Relaxed point defects in Ba3SiO5 (I4/mcm)

Each is one defect in a periodic cell, named by the atoms that it adds and removes. Nearby atoms may have rearranged, and its site needn't be the most stable one. Unless it was free, the lattice is the bulk crystal's, which may come from another functional.

One interstitial O atom (Ba6O11Si2), relaxed in PBEsol with the lattice free:
19
Lattice="-7.2959 0 -0.0001 0 -7.2959 -0.0001 3.6479 3.6479 5.7382" pbc="T T T"
Ba -5.035 -6.036 0.062
Ba -1.362 -5.088 0.062
O -3.672 -3.725 0.062
Ba -5.982 -2.363 0.062
Ba -2.31 -1.415 0.062
O -0.024 -0.077 0.784
O 1.034 -4.484 1.906
O -1.083 -2.967 1.906
O -4.43 -1.136 1.906
O -2.914 0.981 1.906
Ba -3.672 -3.725 2.652
Si -0.024 -3.725 2.931
Si -3.672 -0.077 2.931
Ba -0.024 -0.077 3.209
O 0.734 -2.667 3.956
O -2.614 -0.836 3.956
O -4.73 0.681 3.956
O -0.782 2.512 3.956
O -3.672 -3.725 5.078
